Relaxed structures from a DFT study of interstitial H in amorphous In-Ga-Zn oxide (In:Ga:Zn = 1:1:4)

They can include metastable forms and reference structures, such as a clean host or a free molecule. Learned potentials proposed many of the starting structures, and made any amorphous part.

A periodic cell (Ga12HIn12O84Zn48, charge +1), relaxed in r2SCAN:
157
Lattice="12.4919 0 0 0 12.4919 0 0 0 12.4919" pbc="T T T"
Ga 2.501 2.034 0.061
O 2.866 4.648 0.101
O 1.965 0.278 0.23
Zn 0.625 7.037 0.152
Zn 5.456 10.793 0.262
O 5.679 0.241 0.379
O 6.419 4.54 0.419
O 9.643 5.987 0.368
In 7.431 6.335 0.398
Zn 3.869 6.384 0.421
O 5.389 7.518 0.395
O 11.292 0.772 0.771
O 8.546 2.161 0.81
O 9.657 9.056 0.946
O 8.422 11.777 1.071
Zn 2.773 11.285 1.331
Zn 11.611 9.715 1.369
Ga 7.356 3.35 1.508
Zn 0.446 0.27 1.557
O 3.259 2.391 1.742
O 0.857 10.816 1.81
Zn 4.91 1.156 1.887
Ga 3.023 4.206 1.886
In 9.66 0.765 2.012
Zn 10.156 5.287 2.109
O 0.376 6.71 2.066
O 5.712 10.223 2.122
O 7.344 7.379 2.2
Zn 5.503 8.266 2.206
O 3.884 5.833 2.314
Ga 8.939 8.306 2.456
O 6.06 2.542 2.566
O 8.316 4.475 2.648
Zn 7.467 11.067 2.568
O 3.603 12.394 2.738
O 0.726 1.463 3.14
O 10.718 11.794 3.096
O 1.79 4.398 3.235
In 2.108 6.648 3.213
O 9.757 6.888 3.249
H 5.078 5.332 3.294
O 11.627 9.138 3.268
O 2.247 8.749 3.398
Ga 0.84 9.888 3.44
Zn 0.189 3.311 3.529
O 11.04 4.293 3.58
Zn 11.648 7.184 3.555
O 8.43 9.651 3.627
Zn 4.929 11.3 3.619
Zn 2.647 1.389 3.682
Zn 7.728 6.002 3.677
O 9.08 1.674 3.811
O 6.644 12.286 3.857
O 5.715 5.083 4.037
Zn 12.11 0.15 4.088
O 5.078 8.297 4.121
Ga 5.709 3.213 4.24
Zn 9.267 3.529 4.15
Zn 10.239 10.315 4.177
O 3.965 2.82 4.707
Zn 6.881 8.937 4.707
Ga 7.711 0.909 4.822
O 0.693 11.059 4.814
Zn 3.428 8.96 4.935
O 3.013 6.25 5.037
Zn 2.547 4.261 5.161
Zn 5.136 6.638 5.249
O 7.177 7.068 5.162
O 3.979 10.848 5.283
O 6.967 2.549 5.414
O 11.782 6.926 5.506
O 0.537 3.692 5.58
O 2.301 1.025 5.693
O 9.147 4.813 5.738
O 11.718 0.668 5.876
In 11.282 4.876 5.913
Zn 2.238 11.592 5.881
O 8.721 0.063 6.146
O 10.478 9.956 6.099
O 6.84 10.104 6.194
Zn 0.671 1.897 6.345
Zn 3.962 1.723 6.371
O 2.441 8.473 6.518
Ga 11.075 8.229 6.625
Ga 5.323 10.997 6.578
Zn 11.915 11.237 6.639
O 5.35 0.338 6.803
In 8.067 6.393 6.827
Zn 8.578 10.712 6.794
Ga 10.167 0.947 6.875
Zn 8.131 3.354 6.946
Ga 2.802 6.662 6.901
O 10.113 2.751 7.147
O 2.913 4.701 7.112
O 4.675 6.723 7.223
O 9.643 7.523 7.505
O 1.184 11.228 7.54
O 6.899 4.802 7.656
Zn 4.864 4.58 7.864
O 11.968 4.955 8.033
O 4.541 2.553 8.118
Zn 1.325 4.147 8.071
O 4.557 10.15 8.056
Ga 5.998 1.337 8.248
O 12.11 8.531 8.154
In 1.617 9.244 8.223
O 10.907 12.329 8.193
O 7.677 1.963 8.289
O 0.621 2.193 8.318
Zn 5.277 8.297 8.283
O 7.136 7.56 8.469
Zn 11.322 3.118 8.634
O 1.862 6.954 8.665
O 8.392 10.433 8.704
Zn 0.635 0.221 8.778
Zn 3.908 11.647 8.966
In 12.171 6.692 9.25
In 8.924 8.477 9.353
O 2.632 0.386 9.54
Zn 3.029 2.403 9.508
O 5.631 12.485 9.541
In 7.063 5.738 9.639
Zn 9.882 11.613 9.617
O 2.272 4.259 9.788
Zn 7.185 11.374 9.935
O 5.088 5.06 9.971
In 3.263 6.176 10.067
O 4.411 8.052 10.076
In 8.486 2.402 10.191
O 8.631 4.523 10.206
O 10.311 7.139 10.222
O 1.569 9.879 10.223
O 10.607 2.693 10.366
O 12.455 12.094 10.583
O 8.575 0.223 10.67
O 10.09 9.997 10.753
Zn 12.11 10.082 10.857
O 6.627 2.303 11.112
Zn 10.198 5.225 11.079
O 7.575 7.292 11.053
Zn 1.983 11.722 11.063
Zn 5.185 0.953 11.158
O 12.294 5.723 11.201
Zn 5.959 8.435 11.223
O 3.853 2.326 11.328
Zn 3.006 8.964 11.263
In 11.791 1.409 11.426
Zn 1.212 4.434 11.445
Zn 5.331 3.739 11.459
O 6.864 10.171 11.48
O 2.417 7.196 11.812
O 0.863 2.654 12.005
Zn 10.379 7.781 12.078
Zn 8.788 10.411 12.222
O 3.572 10.537 12.206
O 12.144 8.712 12.283
Zn 7.572 0.711 12.39

A periodic cell (Ga12HIn12O84Zn48, charge +1), relaxed in HSE06:
157
Lattice="12.4919 0 0 0 12.4919 0 0 0 12.4919" pbc="T T T"
Ga 2.496 2.049 0.056
O 2.833 4.659 0.114
Zn 0.632 7.044 0.15
O 1.963 0.293 0.233
Zn 5.45 10.802 0.265
O 5.682 0.248 0.378
O 6.436 4.536 0.42
O 9.625 6.002 0.362
In 7.418 6.334 0.401
Zn 3.854 6.394 0.434
O 5.387 7.514 0.407
O 11.292 0.802 0.776
O 8.542 2.157 0.831
O 9.656 9.06 0.941
O 8.43 11.779 1.082
Zn 2.766 11.3 1.329
Zn 11.62 9.705 1.368
Ga 7.358 3.348 1.518
Zn 0.442 0.281 1.558
O 3.251 2.407 1.732
O 0.858 10.823 1.816
Zn 4.901 1.175 1.873
Ga 3.004 4.215 1.887
In 9.665 0.763 2.011
Zn 10.138 5.284 2.099
O 0.403 6.722 2.073
O 5.708 10.23 2.126
O 7.35 7.377 2.193
Zn 5.512 8.277 2.212
O 3.869 5.833 2.318
Ga 8.941 8.303 2.442
O 6.055 2.55 2.567
Zn 7.465 11.066 2.575
O 8.313 4.471 2.658
O 3.608 12.408 2.735
O 0.72 1.463 3.148
O 10.72 11.806 3.102
O 1.791 4.404 3.246
In 2.116 6.655 3.222
O 9.762 6.892 3.229
H 5.07 5.325 3.297
O 11.634 9.14 3.261
O 2.239 8.747 3.415
Ga 0.842 9.893 3.439
Zn 0.19 3.32 3.53
Zn 11.648 7.187 3.546
O 11.042 4.297 3.565
O 8.436 9.64 3.616
Zn 4.932 11.322 3.622
Zn 2.639 1.388 3.686
Zn 7.729 6.009 3.668
O 9.087 1.674 3.802
O 6.654 12.288 3.865
O 5.703 5.079 4.034
Zn 12.111 0.149 4.103
Zn 9.288 3.529 4.147
O 5.088 8.295 4.133
Ga 5.709 3.211 4.24
Zn 10.244 10.312 4.165
O 3.971 2.823 4.716
Zn 6.9 8.92 4.719
Ga 7.725 0.914 4.813
O 0.694 11.056 4.813
Zn 3.43 8.96 4.94
O 3.001 6.262 5.044
Zn 2.546 4.27 5.164
Zn 5.139 6.635 5.247
O 7.188 7.05 5.171
O 3.981 10.849 5.283
O 6.97 2.545 5.404
O 11.774 6.925 5.5
O 0.519 3.699 5.583
O 2.3 1.028 5.697
O 9.176 4.809 5.754
O 11.719 0.665 5.89
In 11.292 4.891 5.913
Zn 2.232 11.596 5.88
O 8.722 0.067 6.141
O 10.486 9.948 6.09
O 6.846 10.114 6.179
Zn 0.667 1.902 6.344
Zn 3.963 1.722 6.37
O 2.468 8.475 6.546
Ga 11.069 8.225 6.617
Ga 5.325 10.987 6.572
Zn 11.911 11.237 6.648
O 5.32 0.323 6.833
In 8.077 6.376 6.828
Zn 8.575 10.721 6.797
Ga 10.167 0.935 6.881
Ga 2.811 6.662 6.908
Zn 8.13 3.342 6.951
O 2.907 4.707 7.111
O 10.098 2.728 7.159
O 4.682 6.71 7.222
O 9.629 7.533 7.485
O 1.183 11.214 7.543
O 6.913 4.804 7.658
Zn 4.865 4.582 7.874
O 11.962 4.955 8.035
O 4.542 2.554 8.122
Zn 1.323 4.156 8.078
O 12.113 8.5 8.142
O 4.587 10.147 8.056
In 1.598 9.234 8.218
O 10.89 12.303 8.187
Ga 5.988 1.333 8.255
O 7.66 1.958 8.296
O 0.628 2.193 8.315
Zn 5.281 8.283 8.286
O 7.15 7.541 8.475
Zn 11.322 3.104 8.626
O 1.861 6.945 8.667
O 8.383 10.417 8.705
Zn 0.659 0.217 8.784
Zn 3.933 11.654 8.953
In 12.17 6.681 9.247
In 8.925 8.473 9.325
O 2.643 0.377 9.544
Zn 3.036 2.407 9.515
O 5.635 0.001 9.553
In 7.071 5.727 9.635
Zn 9.863 11.606 9.618
O 2.28 4.272 9.789
Zn 7.176 11.361 9.944
O 5.094 5.075 9.975
In 3.261 6.181 10.064
O 4.413 8.044 10.077
In 8.485 2.39 10.179
O 8.633 4.509 10.189
O 10.305 7.148 10.201
O 1.567 9.874 10.205
O 10.594 2.628 10.342
O 12.46 12.102 10.589
O 8.559 0.21 10.672
O 10.088 9.99 10.749
Zn 12.111 10.084 10.851
O 6.643 2.308 11.114
Zn 10.162 5.262 11.076
O 7.564 7.259 11.057
Zn 1.988 11.728 11.068
Zn 5.195 0.971 11.165
O 12.29 5.736 11.189
Zn 5.963 8.413 11.23
Zn 3.006 8.969 11.246
O 3.856 2.337 11.333
In 11.793 1.406 11.429
Zn 1.202 4.436 11.435
Zn 5.351 3.743 11.451
O 6.853 10.16 11.486
O 2.425 7.196 11.802
O 0.861 2.649 11.979
Zn 10.369 7.806 12.055
Zn 8.778 10.414 12.223
O 3.563 10.54 12.206
O 12.143 8.714 12.279
Zn 7.581 0.713 12.401

A periodic cell (Ga12HIn12O84Zn48, charge +1), relaxed in r2SCAN:
157
Lattice="12.4919 0 0 0 12.4919 0 0 0 12.4919" pbc="T T T"
Ga 2.495 2.082 0.108
Zn 0.594 7.029 0.073
O 1.952 0.324 0.247
O 2.883 4.658 0.179
In 7.445 6.321 0.306
Zn 5.419 10.84 0.264
O 5.66 0.274 0.448
O 9.633 6.042 0.357
Zn 3.841 6.388 0.387
O 5.381 7.488 0.369
O 6.401 4.559 0.496
O 11.295 0.843 0.777
O 8.541 2.178 0.831
O 9.666 9.091 0.894
O 8.438 11.816 1.058
Zn 11.654 9.675 1.345
Zn 2.781 11.351 1.346
Ga 7.358 3.356 1.543
Zn 0.422 0.269 1.558
O 3.267 2.424 1.794
O 0.876 10.827 1.809
In 9.666 0.804 2.021
Zn 4.94 1.216 1.968
Ga 3.049 4.238 1.957
O 0.226 6.733 1.993
Zn 10.15 5.365 2.112
O 7.335 7.368 2.134
Zn 5.517 8.31 2.115
O 5.683 10.241 2.131
O 3.792 5.946 2.384
Ga 8.905 8.345 2.368
Zn 7.443 11.122 2.522
O 8.35 4.5 2.624
O 6.065 2.62 2.657
O 3.601 12.431 2.768
O 0.718 1.475 3.135
O 10.719 11.845 3.11
O 1.724 4.423 3.226
In 1.896 6.649 3.182
O 9.761 6.996 3.24
O 11.643 9.193 3.258
O 2.225 8.719 3.437
Ga 0.863 9.922 3.446
Zn 0.118 3.296 3.499
Zn 7.427 5.92 3.524
O 8.411 9.7 3.538
O 11.02 4.35 3.567
Zn 11.62 7.261 3.576
Zn 4.917 11.332 3.634
Zn 2.635 1.422 3.692
O 9.057 1.713 3.822
O 6.627 12.312 3.832
Zn 12.122 0.167 4.106
Zn 9.259 3.572 4.149
O 5.148 8.175 4.082
Zn 10.214 10.345 4.141
Zn 4.66 6.281 4.208
Ga 5.747 3.271 4.362
O 6.041 5.07 4.557
H 8.804 7.3 4.589
Zn 6.854 8.973 4.63
O 3.957 2.882 4.713
Ga 7.713 0.895 4.826
O 0.708 11.075 4.825
Zn 3.474 8.882 4.94
O 2.878 6.272 5.019
O 7.875 7.293 4.955
Zn 2.422 4.218 5.155
O 3.979 10.79 5.269
O 6.92 2.433 5.527
O 0.442 3.637 5.531
O 11.75 6.938 5.505
O 2.295 1.038 5.697
O 9.14 4.772 5.775
O 11.714 0.646 5.896
In 11.263 4.881 5.922
Zn 2.257 11.598 5.888
O 8.718 0.023 6.135
O 10.438 9.946 6.065
O 6.821 10.097 6.136
Zn 3.943 1.771 6.371
Zn 0.651 1.889 6.369
Ga 11.01 8.226 6.633
O 2.557 8.446 6.578
Ga 5.31 10.98 6.578
Zn 11.909 11.206 6.641
In 7.973 6.327 6.779
Zn 8.559 10.678 6.785
O 5.252 0.314 6.859
Ga 10.155 0.906 6.883
Ga 2.765 6.609 6.925
Zn 8.11 3.301 6.957
O 2.776 4.654 7.039
O 10.066 2.696 7.187
O 9.583 7.467 7.482
O 1.19 11.216 7.537
O 6.881 4.775 7.673
O 4.393 6.556 7.848
Zn 4.832 4.569 7.876
O 11.929 4.942 8.03
O 4.528 2.585 8.126
Zn 1.283 4.137 8.136
O 12.05 8.572 8.136
O 4.579 10.159 8.069
In 1.583 9.22 8.22
O 10.895 12.272 8.185
Ga 5.963 1.336 8.259
O 7.638 1.954 8.343
O 0.577 2.19 8.335
Zn 5.215 8.308 8.348
O 7.062 7.535 8.371
Zn 11.279 3.111 8.64
O 1.729 6.97 8.676
O 8.334 10.409 8.697
Zn 0.639 0.213 8.781
Zn 3.895 11.665 8.952
In 12.131 6.698 9.235
In 8.872 8.447 9.313
O 2.627 0.411 9.541
Zn 3.041 2.426 9.549
O 5.603 0.014 9.578
In 7.029 5.742 9.624
Zn 9.847 11.604 9.605
O 2.331 4.302 9.779
In 3.353 6.265 9.913
Zn 7.16 11.388 9.938
O 5.126 5.069 10.134
In 8.463 2.417 10.227
O 10.28 7.128 10.193
O 4.391 8.183 10.158
O 1.549 9.915 10.212
O 8.57 4.544 10.305
O 10.582 2.738 10.395
O 12.454 12.138 10.595
O 8.566 0.215 10.674
O 10.083 9.994 10.727
Zn 12.097 10.119 10.821
O 7.562 7.359 10.987
Zn 10.209 5.206 11.091
Zn 1.98 11.759 11.076
Zn 5.169 0.957 11.205
O 6.629 2.29 11.198
O 12.269 5.699 11.186
Zn 5.951 8.497 11.251
Zn 2.938 8.984 11.301
In 11.813 1.467 11.43
O 3.849 2.338 11.37
Zn 1.284 4.5 11.433
Zn 5.33 3.739 11.543
O 6.851 10.222 11.517
O 2.396 7.173 11.766
O 0.885 2.714 11.989
Zn 10.364 7.826 12.017
O 12.148 8.727 12.234
Zn 8.803 10.471 12.192
O 3.538 10.566 12.227
Zn 7.557 0.735 12.405

A periodic cell (Ga12HIn12O84Zn48, charge +1), relaxed in HSE06:
157
Lattice="12.4919 0 0 0 12.4919 0 0 0 12.4919" pbc="T T T"
Ga 2.491 2.1 0.099
Zn 0.598 7.044 0.071
O 2.851 4.669 0.188
O 1.95 0.344 0.252
In 7.431 6.329 0.315
Zn 5.412 10.851 0.267
O 5.663 0.283 0.437
O 9.611 6.062 0.355
Zn 3.825 6.399 0.392
O 5.382 7.484 0.381
O 6.429 4.557 0.488
O 11.293 0.857 0.78
O 8.542 2.172 0.847
O 9.657 9.096 0.904
O 8.439 11.818 1.074
Zn 2.769 11.363 1.344
Zn 11.649 9.682 1.353
Ga 7.364 3.353 1.548
Zn 0.421 0.286 1.563
O 3.256 2.441 1.783
O 0.874 10.838 1.82
Zn 4.925 1.233 1.944
In 9.669 0.797 2.019
Ga 3.028 4.249 1.955
O 0.256 6.746 2.005
Zn 10.127 5.365 2.107
O 7.334 7.363 2.138
Zn 5.523 8.321 2.123
O 5.676 10.249 2.132
O 3.777 5.95 2.382
Ga 8.901 8.337 2.368
Zn 7.44 11.115 2.534
O 6.062 2.622 2.648
O 8.349 4.492 2.631
O 3.605 12.445 2.762
O 0.708 1.478 3.148
O 10.717 11.85 3.113
O 1.728 4.434 3.237
In 1.908 6.659 3.19
O 9.758 6.996 3.238
O 11.645 9.193 3.258
Ga 0.858 9.927 3.448
Zn 0.123 3.311 3.502
Zn 7.422 5.911 3.524
O 2.213 8.722 3.453
O 8.41 9.686 3.538
O 11.022 4.356 3.556
Zn 11.615 7.262 3.566
Zn 4.919 11.354 3.635
Zn 2.627 1.421 3.692
O 9.065 1.707 3.814
O 6.638 12.305 3.848
Zn 12.116 0.164 4.121
Zn 9.28 3.567 4.147
O 5.152 8.172 4.091
Zn 10.213 10.341 4.136
Zn 4.653 6.284 4.207
Ga 5.747 3.264 4.352
O 6.026 5.06 4.532
H 8.807 7.276 4.581
Zn 6.868 8.949 4.649
O 3.962 2.881 4.716
Ga 7.727 0.896 4.82
O 0.703 11.072 4.826
Zn 3.47 8.886 4.946
O 2.874 6.285 5.023
O 7.888 7.268 4.963
Zn 2.423 4.226 5.157
O 3.98 10.792 5.268
O 6.926 2.431 5.511
O 0.432 3.648 5.536
O 11.742 6.939 5.501
O 2.293 1.04 5.698
O 9.168 4.766 5.788
O 11.71 0.642 5.91
In 11.274 4.897 5.922
Zn 2.247 11.602 5.885
O 8.717 0.023 6.134
O 10.442 9.938 6.062
O 6.821 10.098 6.134
Zn 3.947 1.766 6.366
Zn 0.644 1.893 6.363
Ga 11.008 8.225 6.628
O 2.569 8.445 6.599
Ga 5.309 10.971 6.573
Zn 11.904 11.207 6.656
In 8 6.312 6.784
Zn 8.555 10.682 6.792
O 5.232 0.3 6.879
Ga 10.153 0.893 6.892
Ga 2.766 6.61 6.933
Zn 8.107 3.289 6.959
O 2.771 4.663 7.036
O 10.052 2.673 7.197
O 9.581 7.474 7.475
O 1.192 11.205 7.54
O 6.892 4.781 7.665
Zn 4.839 4.571 7.882
O 4.389 6.549 7.854
O 11.922 4.944 8.031
O 4.53 2.584 8.125
Zn 1.282 4.146 8.137
O 12.056 8.547 8.124
O 4.598 10.155 8.067
In 1.569 9.212 8.215
O 10.876 12.248 8.183
Ga 5.955 1.331 8.261
O 7.623 1.95 8.346
O 0.589 2.191 8.328
O 7.076 7.512 8.376
Zn 5.222 8.297 8.35
Zn 11.28 3.097 8.631
O 1.726 6.963 8.677
O 8.331 10.385 8.705
Zn 0.67 0.212 8.789
Zn 3.919 11.667 8.946
In 12.133 6.691 9.23
In 8.866 8.434 9.296
O 2.642 0.405 9.547
O 5.608 0.018 9.584
Zn 3.048 2.432 9.553
In 7.041 5.727 9.619
Zn 9.832 11.593 9.611
O 2.336 4.314 9.776
In 3.355 6.269 9.905
Zn 7.152 11.373 9.948
O 5.136 5.081 10.13
In 8.468 2.403 10.211
O 10.283 7.15 10.179
O 4.397 8.173 10.158
O 1.55 9.91 10.193
O 8.593 4.531 10.259
O 10.573 2.657 10.366
O 12.468 12.146 10.6
O 8.548 0.201 10.675
O 10.084 9.995 10.74
Zn 12.104 10.126 10.824
O 7.56 7.328 10.988
Zn 10.177 5.261 11.088
Zn 1.99 11.765 11.083
Zn 5.182 0.979 11.202
O 6.65 2.298 11.189
O 12.263 5.716 11.175
Zn 5.957 8.473 11.257
Zn 2.941 8.989 11.28
In 11.817 1.458 11.436
O 3.854 2.351 11.373
Zn 1.273 4.503 11.421
Zn 5.354 3.745 11.528
O 6.839 10.209 11.524
O 2.402 7.175 11.754
O 0.881 2.712 11.969
Zn 10.355 7.867 11.999
O 12.147 8.739 12.244
Zn 8.789 10.473 12.2
O 3.527 10.574 12.225
Zn 7.567 0.737 12.411

A periodic cell (Ga12HIn12O84Zn48, charge +1), relaxed in r2SCAN:
157
Lattice="12.4919 0 0 0 12.4919 0 0 0 12.4919" pbc="T T T"
Zn 0.618 7.02 0.079
Ga 2.471 2.079 0.175
O 2.938 4.658 0.18
O 1.911 0.323 0.257
O 6.441 4.43 0.296
O 9.646 5.92 0.287
Zn 5.396 10.81 0.253
In 7.449 6.253 0.364
Zn 3.849 6.411 0.395
O 5.413 7.463 0.39
O 5.732 0.279 0.461
O 8.401 2.104 0.554
O 11.299 0.93 0.791
O 9.679 8.969 0.946
O 8.53 11.688 1.105
Zn 11.662 9.562 1.359
Zn 2.741 11.345 1.365
Ga 7.341 3.31 1.478
Zn 0.384 0.242 1.582
O 3.3 2.422 1.822
O 0.842 10.808 1.816
In 9.662 0.781 1.971
Zn 4.977 1.165 2.03
Ga 3.106 4.249 1.97
Zn 10.212 5.259 2.01
O 0.299 6.761 2.006
Zn 5.583 8.294 2.141
O 5.704 10.242 2.103
O 7.353 7.323 2.153
O 3.848 5.952 2.381
O 8.356 4.455 2.512
Ga 8.916 8.264 2.479
O 6.085 2.6 2.629
Zn 7.461 11.054 2.574
O 3.617 12.408 2.766
O 0.769 1.46 3.136
O 9.813 6.835 3.125
O 1.777 4.431 3.238
In 1.973 6.676 3.192
O 10.726 11.893 3.154
O 11.634 9.164 3.283
O 2.234 8.755 3.443
Zn 0.178 3.288 3.495
O 11.047 4.269 3.484
Ga 0.846 9.916 3.466
Zn 11.615 7.207 3.572
O 8.444 9.681 3.568
Zn 4.923 11.267 3.628
Zn 2.679 1.425 3.719
O 9.003 1.712 3.705
Zn 7.758 5.945 3.688
O 6.618 12.336 3.789
Zn 12.158 0.189 4.122
Zn 9.284 3.562 4.067
O 5.11 8.263 4.072
Zn 10.224 10.344 4.122
Zn 4.808 6.339 4.2
Ga 5.778 3.296 4.329
O 6.13 5.061 4.467
O 4.002 2.876 4.734
Ga 7.714 0.907 4.783
Zn 6.855 8.94 4.754
O 0.708 11.082 4.84
O 2.987 6.293 4.999
O 7.735 7.323 5.012
Zn 3.475 8.93 4.957
Zn 2.476 4.245 5.151
O 3.994 10.853 5.296
O 6.942 2.437 5.497
O 0.438 3.659 5.528
O 11.751 6.938 5.508
O 2.332 1.07 5.724
O 9.139 4.76 5.688
O 11.768 0.676 5.916
In 11.248 4.889 5.913
Zn 2.26 11.631 5.899
O 10.427 9.976 6.07
O 6.847 10.288 6.076
O 8.678 0.152 6.23
Zn 4.02 1.783 6.409
Zn 0.711 1.938 6.396
O 2.491 8.469 6.546
Ga 10.973 8.224 6.615
Ga 5.316 11.066 6.618
Zn 11.921 11.194 6.641
In 7.933 6.395 6.741
Zn 8.597 10.708 6.772
Ga 10.237 0.95 6.884
Zn 8.109 3.374 6.886
Ga 2.772 6.647 6.885
O 2.729 4.713 7.033
O 5.148 0.343 7.161
O 10.031 2.724 7.216
O 9.591 7.447 7.513
O 1.186 11.237 7.545
H 7.905 1.048 7.598
O 6.914 4.775 7.685
O 4.386 6.608 7.825
Zn 4.823 4.632 7.917
O 11.898 4.961 8.037
Zn 1.258 4.196 8.143
O 12.025 8.602 8.116
O 4.572 10.157 8.054
O 7.632 1.768 8.21
O 4.454 2.679 8.173
In 1.565 9.238 8.22
O 10.883 12.285 8.198
O 0.553 2.221 8.366
O 7.065 7.554 8.429
Zn 5.226 8.335 8.365
Ga 5.845 1.508 8.684
Zn 11.245 3.151 8.669
O 1.712 7.013 8.679
O 8.333 10.419 8.691
Zn 0.616 0.223 8.786
Zn 3.892 11.74 8.863
In 12.118 6.73 9.227
In 8.89 8.44 9.32
O 2.586 0.434 9.537
Zn 2.934 2.439 9.562
In 7.061 5.733 9.64
Zn 9.824 11.606 9.618
O 5.536 12.412 9.746
O 2.317 4.338 9.785
In 3.329 6.329 9.899
Zn 7.094 11.295 9.911
O 5.101 5.164 10.086
O 10.279 7.11 10.201
O 4.401 8.223 10.179
O 1.53 9.924 10.222
O 8.586 4.486 10.27
O 6.327 2.393 10.422
O 10.586 2.742 10.439
In 8.449 2.411 10.463
O 8.488 0.245 10.643
O 12.433 12.14 10.606
O 10.07 10.006 10.727
Zn 12.083 10.103 10.833
Zn 10.249 5.137 11.041
O 7.591 7.308 11.038
Zn 1.981 11.768 11.067
O 12.288 5.702 11.175
Zn 5.127 0.977 11.307
Zn 5.981 8.437 11.268
Zn 2.941 9.013 11.298
In 11.871 1.484 11.431
O 3.789 2.325 11.395
Zn 5.18 3.776 11.427
Zn 1.317 4.529 11.458
O 6.878 10.19 11.55
O 2.411 7.192 11.773
O 0.889 2.756 12.039
Zn 10.369 7.699 12.065
O 12.13 8.685 12.214
Zn 8.806 10.272 12.243
O 3.523 10.595 12.243
Zn 7.6 0.412 12.407

A periodic cell (Ga12HIn12O84Zn48, charge +1), relaxed in HSE06:
157
Lattice="12.4919 0 0 0 12.4919 0 0 0 12.4919" pbc="T T T"
Zn 0.631 7.032 0.077
Ga 2.469 2.105 0.151
O 2.857 4.672 0.203
O 1.929 0.345 0.267
O 6.477 4.41 0.301
O 9.618 5.924 0.282
Zn 5.41 10.837 0.258
O 5.752 0.304 0.436
In 7.427 6.249 0.369
Zn 3.826 6.408 0.399
O 5.407 7.445 0.399
O 8.434 2.084 0.684
O 11.3 0.939 0.812
O 9.671 8.97 0.947
O 8.532 11.701 1.098
Zn 11.655 9.571 1.362
Zn 2.742 11.354 1.365
Ga 7.352 3.305 1.514
Zn 0.4 0.267 1.584
O 3.279 2.443 1.806
O 0.847 10.824 1.826
In 9.666 0.779 1.997
Zn 4.952 1.2 1.978
Ga 3.066 4.259 1.973
Zn 10.18 5.26 2.011
O 0.329 6.774 2.014
O 7.349 7.317 2.147
Zn 5.586 8.31 2.138
O 5.708 10.255 2.104
O 3.825 5.951 2.379
Ga 8.909 8.256 2.469
O 6.074 2.597 2.637
O 8.353 4.452 2.55
Zn 7.473 11.056 2.568
O 3.632 12.429 2.757
O 9.814 6.843 3.116
O 0.755 1.464 3.156
In 1.982 6.691 3.2
O 10.717 11.885 3.16
O 1.771 4.444 3.261
O 11.639 9.168 3.278
Zn 0.177 3.302 3.508
O 11.053 4.287 3.482
O 2.221 8.762 3.457
Ga 0.841 9.927 3.466
Zn 11.612 7.214 3.556
O 8.441 9.665 3.562
Zn 4.943 11.309 3.629
Zn 2.671 1.423 3.717
Zn 7.729 5.944 3.688
O 9.049 1.698 3.759
O 6.659 12.316 3.82
Zn 12.141 0.186 4.134
Zn 9.315 3.559 4.079
O 5.112 8.26 4.07
Zn 10.221 10.329 4.122
Zn 4.797 6.341 4.198
Ga 5.768 3.288 4.33
O 6.105 5.05 4.454
O 3.996 2.873 4.74
Ga 7.73 0.912 4.797
Zn 6.862 8.925 4.758
O 0.697 11.08 4.844
O 2.98 6.31 5.004
O 7.722 7.299 5.028
Zn 3.474 8.935 4.957
Zn 2.48 4.257 5.155
O 3.995 10.856 5.286
O 6.942 2.438 5.49
O 0.426 3.674 5.544
O 11.748 6.955 5.503
O 2.322 1.066 5.72
O 9.18 4.753 5.72
O 11.75 0.679 5.926
In 11.271 4.926 5.912
Zn 2.252 11.629 5.896
O 10.428 9.974 6.074
O 6.836 10.265 6.093
O 8.659 0.154 6.268
Zn 4.005 1.776 6.407
Zn 0.699 1.938 6.386
Ga 10.976 8.231 6.617
O 2.504 8.473 6.565
Ga 5.307 11.052 6.613
Zn 11.922 11.199 6.65
In 7.958 6.391 6.749
Zn 8.583 10.703 6.784
Ga 10.23 0.932 6.906
Zn 8.109 3.382 6.869
Ga 2.779 6.654 6.893
O 2.737 4.725 7.029
O 5.128 0.328 7.155
O 9.989 2.682 7.286
O 9.591 7.461 7.506
H 7.901 1.045 7.56
O 1.192 11.227 7.551
O 6.92 4.786 7.672
O 4.384 6.604 7.837
Zn 4.827 4.63 7.919
O 11.902 4.971 8.036
O 4.571 10.148 8.047
Zn 1.267 4.212 8.137
O 12.033 8.582 8.116
O 7.601 1.745 8.184
O 4.449 2.67 8.171
In 1.556 9.229 8.219
O 10.887 12.262 8.202
O 0.58 2.223 8.354
O 7.081 7.542 8.436
Zn 5.232 8.328 8.369
Ga 5.82 1.479 8.661
Zn 11.279 3.144 8.657
O 1.711 7.009 8.682
O 8.335 10.399 8.704
Zn 0.636 0.22 8.801
Zn 3.892 11.726 8.863
In 12.122 6.726 9.231
In 8.891 8.432 9.31
O 2.599 0.429 9.552
Zn 2.935 2.447 9.57
In 7.065 5.729 9.627
Zn 9.821 11.586 9.619
O 5.537 12.401 9.733
O 2.321 4.353 9.781
In 3.334 6.33 9.895
Zn 7.099 11.289 9.932
O 5.112 5.167 10.083
O 8.597 4.463 10.193
O 10.277 7.123 10.19
O 4.411 8.211 10.18
O 1.536 9.923 10.209
In 8.464 2.384 10.256
O 6.353 2.371 10.394
O 10.575 2.673 10.399
O 8.485 0.255 10.622
O 12.439 12.144 10.621
O 10.072 10.003 10.737
Zn 12.09 10.103 10.838
Zn 10.2 5.172 11.03
O 7.583 7.269 11.042
Zn 1.98 11.777 11.083
O 12.272 5.718 11.167
Zn 5.125 0.974 11.283
Zn 5.986 8.414 11.28
Zn 2.955 9.022 11.282
In 11.84 1.468 11.448
O 3.81 2.346 11.397
Zn 5.254 3.758 11.394
Zn 1.286 4.523 11.436
O 6.873 10.174 11.553
O 2.419 7.198 11.757
O 0.885 2.73 11.977
Zn 10.361 7.713 12.059
O 12.126 8.689 12.225
O 3.53 10.601 12.245
Zn 8.8 10.281 12.25
Zn 7.639 0.476 12.408
